Relaxed surfaces of La2InZn5 (Amm2)

Miller indices refer to the conventional cell with roughly a = 6.8 Å, b = 4.8 Å, c = 10.7 Å. A slab's termination, or an adsorbate's site, needn't be the most stable one. Unless it was free, the lattice is the bulk crystal's, which may come from another functional.

A (211) slab (4 In, 8 La and 20 Zn atoms), relaxed in r2SCAN with the first 16 atoms held:
32
Lattice="5.8798 0 0 -2.0973 10.9319 0 0 0 24.8227" pbc="T T F"
In 3.908 4.785 10.529
Zn -0.171 6.996 10.467
La 0.865 9.924 10.782
Zn 0.171 0.71 11.005
Zn 3.818 1.982 11.05
La 1.004 3.755 11.327
Zn 3.873 8.883 11.589
Zn 2.063 6.722 11.709
Zn 3.818 3.582 13.113
In 2.017 1.37 13.176
La -1.026 6.509 13.429
Zn 2.063 8.228 13.651
Zn -0.171 9.499 13.696
La 4.993 0.341 13.973
Zn 1.982 5.469 14.236
Zn 0.171 3.308 14.356
In -0.18 8.265 7.841
Zn 1.595 10.328 7.951
La 4.936 2.339 8.229
Zn 2.059 3.87 8.411
Zn 0.01 5.475 8.479
La 2.818 7.121 8.596
Zn 2.047 1.376 9.043
Zn -1.893 10.131 8.975
Zn 1.836 0.101 15.907
In 3.879 8.858 15.91
La 2.918 3.141 16.132
Zn 3.794 6.154 16.328
Zn 0.043 4.686 16.367
Zn 0.03 1.95 16.55
La 0.994 7.711 16.575
Zn 4.223 0.015 16.828

A (113) slab (4 In, 8 La and 20 Zn atoms), relaxed in r2SCAN with the first 16 atoms held:
32
Lattice="8.191 0 0 4.1182 7.9034 0 0 0 24.9878" pbc="T T F"
Zn 1.693 2.253 10.448
Zn 5.498 5.58 10.807
Zn 11.327 7.117 10.948
La 6.856 2.736 11.032
La 8.236 7.718 11.34
Zn 3.828 3.353 11.472
In 9.594 4.85 11.591
Zn 1.027 0.249 11.912
Zn 7.169 5.075 13.076
Zn 6.856 0.498 13.435
Zn 4.494 2.035 13.576
La 4.141 5.558 13.66
La 1.403 2.637 13.968
Zn 9.304 6.175 14.1
In 6.879 7.672 14.219
Zn 6.503 3.07 14.54
Zn 8.785 7.302 8.224
Zn 8.158 2.77 8.439
Zn 5.631 4.218 8.443
La 5.555 7.733 8.536
Zn 6.693 0.614 8.696
In 4.089 2.03 8.75
La 2.625 4.941 8.671
Zn 7.706 5.305 9.27
Zn 0.49 0.12 15.814
Zn 4.089 3.437 15.971
La 5.546 0.564 16.251
Zn 9.674 4.703 16.281
La 6.696 5.421 16.637
Zn 3.515 5.926 16.636
Zn 2.556 1.536 16.68
In 8.066 2.566 17.034

A (001) slab (3 In, 6 La and 15 Zn atoms), relaxed in r2SCAN with the first 8 atoms held:
24
Lattice="4.716 0 0 0 6.6972 0 0 0 29.5827" pbc="T T F"
La 2.358 0 13.206
Zn 0 2.12 13.33
Zn 0 4.577 13.33
Zn 2.358 3.349 14.274
In 0 0 15.345
Zn 2.358 1.305 16.278
Zn 2.358 5.392 16.278
La 0 3.349 16.376
La 0 0 7.811
Zn 2.358 2.119 8.118
Zn 2.358 4.578 8.118
Zn 0 3.349 8.821
In 2.358 0 9.993
Zn 0 1.32 10.857
Zn 0 5.377 10.857
La 2.358 3.349 11.115
La 0 0 18.55
Zn 2.358 2.097 18.725
Zn 2.358 4.6 18.725
Zn 0 3.349 19.592
In 2.358 0 20.981
Zn 0 1.347 21.445
Zn 0 5.35 21.445
La 2.358 3.349 21.635

A (101) slab (4 In, 8 La and 20 Zn atoms), relaxed in r2SCAN with the first 13 atoms held:
32
Lattice="4.716 0 0 0 12.6846 0 0 0 26.1504" pbc="T T F"
Zn 0 0.693 11.29
Zn 2.358 4.644 11.341
Zn 0 3.193 11.886
In 2.358 11.895 11.906
La 0 6.43 12.451
Zn 2.358 9.065 12.643
Zn 0 11.999 13.508
La 2.358 1.969 13.621
Zn 2.358 5.267 14.134
Zn 0 9.218 14.185
Zn 2.358 7.768 14.73
In 0 3.785 14.75
La 2.358 11.004 15.295
Zn 0 2.666 7.939
La 2.358 5.339 8.045
Zn 0 0.073 8.642
Zn 2.358 8.911 8.705
Zn 2.358 11.493 8.861
In 0 7.262 8.965
La 2.358 1.88 9.699
Zn 0 4.508 9.792
La 0 10.118 10.558
Zn 2.358 7.366 10.685
Zn 0 0.981 15.366
Zn 2.358 3.828 16.372
La 0 6.613 16.402
Zn 2.358 1.169 16.777
Zn 0 9.731 17.128
Zn 0 12.223 17.314
In 2.358 8.502 17.607
La 0 2.747 17.962
Zn 2.358 5.625 18.149

A (115) slab (6 In, 12 La and 30 Zn atoms), relaxed in r2SCAN with the first 18 atoms held:
48
Lattice="8.191 0 0 1.4029 11.0425 0 0 0 26.4487" pbc="T T F"
Zn 1.113 8.721 11.105
Zn 4.494 4.576 11.582
Zn 6.856 3.05 11.81
La 1.403 5.253 11.819
Zn 6.503 5.811 12.272
Zn 4.454 10.775 12.253
La 8.214 0.341 12.706
In 2.761 2.527 12.745
Zn 5.185 1.045 12.986
Zn 1.779 7.942 13.462
Zn 4.141 6.416 13.691
La 6.879 8.619 13.7
Zn 8.527 3.099 14.134
Zn 3.788 9.177 14.152
La 5.498 3.707 14.587
In 8.236 5.893 14.626
Zn 2.47 4.411 14.867
Zn 5.852 0.265 15.343
La 8.179 9.71 8.149
Zn 2.985 8.701 8.319
Zn 5.517 7.428 8.452
In 1.262 6.754 8.71
Zn 5.076 10.007 8.723
Zn 1.979 4.134 8.917
La 6.888 4.542 9.08
Zn 3.973 5.485 9.08
Zn 7.04 1.3 9.746
La 4.006 1.916 9.811
Zn 2.725 10.785 9.935
Zn 0.943 2.397 10.419
Zn 7.252 7.415 10.4
In 6.85 10.235 10.927
La 4.137 7.949 11.069
La 2.733 0.883 15.463
Zn 1.406 9.811 15.545
Zn 5.853 6.527 15.963
Zn 7.861 1.592 16.06
La 2.824 7.13 16.459
In 5.531 9.202 16.661
Zn 8.023 7.778 16.775
Zn 2.801 3.408 17.34
Zn 5.552 2.268 17.359
Zn 4.803 4.738 17.379
La 8.026 4.404 17.568
Zn 3.123 10.091 17.754
La 8.215 10.577 18.21
Zn 3.809 0.822 18.343
In 1.119 1.622 18.595

A (113) slab (8 In, 16 La and 40 Zn atoms), relaxed in r2SCAN with the first 24 atoms held:
64
Lattice="8.912 0 0 1.342 14.5281 0 0 0 26.1513" pbc="T T F"
La 6.866 3.526 11.34
La 3.081 10.79 11.34
Zn 0.958 5.419 11.472
Zn 6.085 12.683 11.472
In 4.95 0.997 11.591
In 1.165 8.261 11.591
Zn 5.822 6.468 11.912
Zn 2.037 13.732 11.912
Zn 4.028 3.251 13.076
Zn 9.155 10.515 13.076
Zn 8.737 1.414 13.435
Zn 4.952 8.678 13.435
Zn 9.008 4.219 13.576
Zn 5.223 11.483 13.576
La 3.057 6.16 13.66
La 8.184 13.424 13.66
La 8.114 7.238 13.968
La 4.329 14.502 13.968
Zn 5.99 1.867 14.1
Zn 2.205 9.131 14.1
In 6.197 4.709 14.219
In 2.412 11.973 14.219
Zn 1.943 2.916 14.54
Zn 7.07 10.18 14.54
Zn 2.941 10.096 8.26
Zn 2.288 1.404 8.529
Zn 2.581 4.21 8.546
Zn 7.545 8.566 8.521
La 5.561 0.09 8.622
La 5.628 5.868 8.582
La 1.787 13.219 8.58
La 1.75 7.201 8.653
Zn 4.99 8.874 8.692
Zn 7.65 11.59 8.651
Zn 8.535 1.692 8.827
In 8.824 4.429 8.78
In 5.018 11.859 8.769
Zn 9.56 10.128 9.306
Zn 4.46 2.879 9.461
Zn 7.937 6.695 10.44
Zn 4.129 14.034 10.409
Zn 7.69 0.45 10.914
Zn 3.667 5.015 10.861
Zn 3.952 7.756 10.872
Zn 8.868 12.199 10.908
La 6.87 9.658 11.19
La 1.712 2.406 11.262
Zn 5.421 6.829 15.822
Zn 1.044 5.301 15.881
Zn 1.701 14.023 15.931
Zn 6.305 12.402 15.976
La 8.146 2.454 16.234
Zn 1.142 8.04 16.226
Zn 4.92 0.708 16.29
La 4.412 9.771 16.267
La 9.285 10.982 16.644
La 4.315 3.724 16.672
Zn 7.546 5.558 16.701
Zn 3.928 12.856 16.705
Zn 8.254 13.994 16.721
Zn 3.079 6.671 16.762
In 2.279 1.22 16.972
In 7.389 8.438 17.045
Zn 1.503 3.882 17.803

A (211) slab (8 In, 16 La and 40 Zn atoms), relaxed in r2SCAN with the first 26 atoms held:
64
Lattice="5.8798 0 0 1.6852 21.8637 0 0 0 26.2265" pbc="T T F"
In 2.017 1.37 11.933
Zn 3.818 3.582 11.87
In 5.8 12.302 11.933
Zn 1.721 14.513 11.87
La 4.854 6.509 12.186
La 2.757 17.441 12.186
Zn 2.063 8.228 12.409
Zn 5.845 19.16 12.409
Zn 5.709 9.499 12.454
Zn 3.612 20.431 12.454
La 4.993 0.341 12.731
La 2.895 11.273 12.731
Zn 1.982 5.469 12.993
Zn 5.764 16.4 12.993
Zn 6.051 3.308 13.113
Zn 3.954 14.24 13.113
Zn 1.927 0.167 14.517
Zn 5.709 11.099 14.517
In 3.908 8.888 14.579
In 1.811 19.82 14.579
La 2.963 3.095 14.833
La 6.745 14.027 14.833
Zn 6.051 4.813 15.055
Zn 3.818 6.085 15.1
Zn 3.954 15.745 15.055
Zn 1.721 17.017 15.1
Zn 7.151 18.453 8.722
In 1.725 15.74 9.205
Zn 3.651 17.701 9.238
In 3.799 4.871 9.262
Zn 5.585 6.922 9.354
La 0.928 9.86 9.629
La 4.692 20.754 9.568
Zn 0.117 0.566 9.826
Zn 3.923 2.085 9.842
Zn 3.943 11.375 9.806
Zn 1.889 12.971 9.879
La 0.922 3.725 10.009
La 4.7 14.557 9.954
Zn 2.091 6.742 10.364
Zn 3.924 8.896 10.459
Zn 5.742 17.486 10.554
Zn 1.762 19.975 10.592
La 4.777 18.735 15.237
La 0.946 7.804 15.381
Zn 2.084 10.859 15.606
Zn 5.888 21.782 15.613
Zn 5.94 2.074 15.689
Zn 3.84 13.01 15.669
In 2.03 5.417 17.225
Zn 3.768 7.665 17.241
In 5.761 16.384 17.277
Zn 1.605 18.553 17.301
La 4.83 10.696 17.494
La 2.716 21.568 17.51
Zn 1.948 12.251 17.65
Zn 4.022 1.264 17.659
Zn 1.922 2.731 17.735
Zn 5.689 13.686 17.708
Zn 5.702 20.402 17.811
La 5.018 4.298 17.942
Zn 2.044 9.526 17.855
La 2.882 15.251 17.978
Zn 4.011 18.457 18.127

A (010) slab (5 In, 10 La and 25 Zn atoms), relaxed in r2SCAN:
40
Lattice="6.6972 0 0 0 10.7725 0 0 0 25.0719" pbc="T T F"
In 0 2.111 7.575
La 3.349 1.163 7.79
Zn 1.29 6.587 7.791
Zn 5.407 6.587 7.791
La 0 9.555 7.751
Zn 3.349 8.633 7.912
Zn 2.08 4.118 7.965
Zn 4.617 4.118 7.965
Zn 1.279 1.253 10.099
Zn 5.418 1.253 10.099
La 3.349 6.476 10.135
La 0 4.318 10.163
In 0 7.566 10.241
Zn 2.106 9.58 10.159
Zn 4.591 9.58 10.159
Zn 3.349 3.192 10.257
La 3.349 1.087 12.536
In 0 2.191 12.536
Zn 2.115 4.193 12.536
Zn 4.582 4.193 12.536
Zn 1.323 6.637 12.536
Zn 5.374 6.637 12.536
Zn 3.349 8.618 12.536
La 0 9.766 12.536
Zn 3.349 3.192 14.815
In 0 7.566 14.831
La 0 4.318 14.909
La 3.349 6.476 14.937
Zn 2.106 9.58 14.913
Zn 4.591 9.58 14.913
Zn 1.279 1.253 14.973
Zn 5.418 1.253 14.973
Zn 2.08 4.118 17.107
Zn 4.617 4.118 17.107
Zn 3.349 8.633 17.16
La 3.349 1.163 17.282
Zn 1.29 6.587 17.281
Zn 5.407 6.587 17.281
La 0 9.555 17.321
In 0 2.111 17.497

A (322) slab (7 In, 14 La and 35 Zn atoms), relaxed in r2SCAN with the first 20 atoms held:
56
Lattice="5.8798 0 0 -0.206 18.6381 0 0 0 26.4032" pbc="T T F"
In -0.08 13.23 11.3
Zn -0.115 17.437 11.768
Zn 5.709 10.53 12.214
La 2.895 12.324 12.236
Zn 3.954 15.316 12.194
La 4.854 7.532 12.374
Zn 2.063 9.264 12.35
Zn 3.818 4.589 12.477
In 2.017 2.409 12.853
Zn 1.982 6.616 13.32
Zn 0.171 4.494 13.746
La 4.993 1.503 13.789
Zn 1.721 18.347 13.766
La 0.865 15.349 13.926
Zn 3.954 17.081 13.902
Zn 5.709 12.406 14.029
In 3.908 10.226 14.405
Zn 3.873 14.433 14.872
Zn 3.818 7.526 15.319
Zn 2.063 12.311 15.298
In 1.713 16.231 7.999
Zn 3.623 18.156 8.128
Zn 2.156 1.547 8.946
La 4.684 15.187 9.015
Zn 0.086 18.047 9.195
Zn 3.94 12.006 9.345
Zn 1.899 13.631 9.301
La 0.927 10.51 9.352
Zn 5.585 7.582 9.508
In 3.814 5.533 9.717
Zn 3.926 9.644 10.304
Zn 3.911 2.835 10.51
Zn 2.112 7.533 10.5
La 0.943 4.48 10.623
Zn 0.142 1.37 10.809
Zn 1.639 15.56 10.903
La 2.867 18.375 10.974
La 0.992 9.207 15.208
La 2.915 4.543 15.396
Zn 0.111 6.204 15.514
Zn 1.902 1.58 15.581
In -0.042 18.005 16.061
Zn 0.028 3.637 16.385
Zn -0.148 15.338 16.836
Zn 4.091 1.234 16.862
La 2.912 16.884 16.861
La 4.818 12.352 17.071
Zn 1.943 13.892 17.145
Zn 3.706 9.325 17.272
In 1.964 7.183 17.574
Zn 1.917 11.214 17.6
Zn 0.229 9.369 18.117
Zn 3.948 3.189 18.243
Zn 1.817 4.585 18.343
La 0.979 1.654 18.434
La 4.95 6.183 18.433

A (011) slab (3 In, 6 La and 15 Zn atoms), relaxed in r2SCAN with the first 8 atoms held:
24
Lattice="5.8798 0 0 0 6.6972 0 0 0 27.7117" pbc="T T F"
La 4.993 0 12.14
Zn 0.091 3.349 12.568
Zn 1.927 1.305 13.372
Zn 1.927 5.392 13.372
Zn 4.16 2.12 14.35
Zn 4.16 4.577 14.35
In 0.126 0 15.158
La 1.071 3.349 15.572
La 0.98 0 7.995
Zn 2.033 3.349 8.461
Zn 3.843 1.262 8.87
Zn 3.843 5.435 8.87
Zn 0.132 2.117 10.068
Zn 0.132 4.581 10.068
In 2.04 0 10.881
La 3.005 3.349 11.249
La 3.093 0 16.466
Zn 4.074 3.349 16.82
Zn 0.003 1.274 17.683
Zn 0.003 5.423 17.683
Zn 2.224 2.116 18.716
Zn 2.224 4.581 18.716
In 4.067 0 19.614
La 4.995 3.349 19.725

A (311) slab (6 In, 12 La and 30 Zn atoms), relaxed in r2SCAN with the first 19 atoms held:
48
Lattice="5.8798 0 0 -0.206 14.5885 0 0 0 27.5433" pbc="T T F"
Zn -0.115 11.517 11.589
Zn 3.818 0.99 11.79
In 3.908 3.841 11.786
Zn 5.709 6.027 12.126
La 1.004 2.684 12.384
La 0.865 8.849 12.968
Zn 2.063 5.532 13.299
Zn 3.954 10.498 13.499
Zn 3.873 7.679 13.573
In 2.017 0.003 13.77
Zn 1.721 11.741 13.774
Zn 3.818 2.189 14.11
La 4.787 13.434 14.368
La 4.854 5.011 14.951
Zn 0.171 1.694 15.282
Zn 2.063 6.66 15.482
Zn 1.982 3.841 15.556
Zn 5.709 7.903 15.757
In -0.08 10.754 15.753
In 1.763 11.708 7.954
Zn 3.534 13.717 8.418
La 4.77 10.474 8.546
La 4.934 1.942 9.049
Zn 0.058 13.414 9.166
Zn 2.06 3.325 9.534
Zn 2.056 0.762 9.723
In 5.762 7.696 9.814
Zn 0.036 4.871 9.909
Zn 1.755 9.729 9.981
La 2.854 6.469 10.294
La 2.752 12.632 11.096
Zn 3.905 9.293 11.322
Zn -0.09 14.311 11.47
Zn 1.723 12.905 16.121
La 2.889 9.573 16.21
La 3.022 1.205 16.929
Zn 3.961 12.523 17.162
Zn -0.179 14.466 17.227
Zn 0.193 2.604 17.629
Zn 3.883 4.083 17.754
In 3.879 6.861 17.773
La 1.017 5.582 18.249
Zn 5.516 9.022 18.251
La 0.712 11.927 18.946
Zn 2.036 8.739 18.969
Zn 3.701 10.718 19.03
Zn 1.31 0.52 19.266
Zn 3.415 13.536 19.366

A (124) slab (6 In, 12 La and 30 Zn atoms), relaxed in r2SCAN with the first 20 atoms held:
48
Lattice="8.912 0 0 0.0943 11.1308 0 0 0 25.754" pbc="T T F"
Zn 0.553 5.946 10.963
In 5.21 4.127 11.074
Zn 6.455 0.085 11.25
Zn 2.346 9.346 11.334
La 3.294 1.61 11.428
Zn 6.278 8.524 12.049
Zn 0.384 10.933 12.003
La 3.317 6.658 12.589
Zn 4.432 10.018 12.678
In 0.177 8.2 12.789
Zn 6.131 2.287 13.049
Zn 1.423 4.157 12.965
La 7.173 5.682 13.143
Zn 4.169 3.875 13.718
Zn 1.151 1.465 13.764
La 7.197 10.73 14.304
Zn 8.217 2.959 14.393
In 3.962 1.141 14.504
Zn 5.302 8.23 14.68
Zn 1.099 6.359 14.764
La 4.522 4.689 8.12
Zn 7.59 3.167 8.207
Zn 3.324 1.775 8.26
Zn 1.247 3.039 8.456
Zn 7.618 0.359 8.891
In 1.35 0.018 9.146
Zn 5.622 1.835 9.246
La 4.571 9.792 9.266
Zn 7.373 5.417 9.535
Zn 2.775 7.117 9.685
La 8.454 8.536 9.691
Zn 5.484 6.931 10.147
Zn 2.387 4.416 10.369
La 8.389 2.674 11.021
La 2.21 9.659 14.744
Zn 8.027 7.935 15.416
Zn 5.163 5.36 15.551
Zn 3.295 6.862 15.923
La 1.984 3.623 15.971
Zn 0.039 1.114 16.326
In 7.944 5.217 16.422
La 6.093 2.595 16.602
Zn 4.781 10.498 16.577
Zn 2.335 0.525 17.116
Zn 0.345 9.527 17.218
Zn 7.131 10.669 17.361
La 5.928 7.657 17.614
In 2.903 8.852 17.946
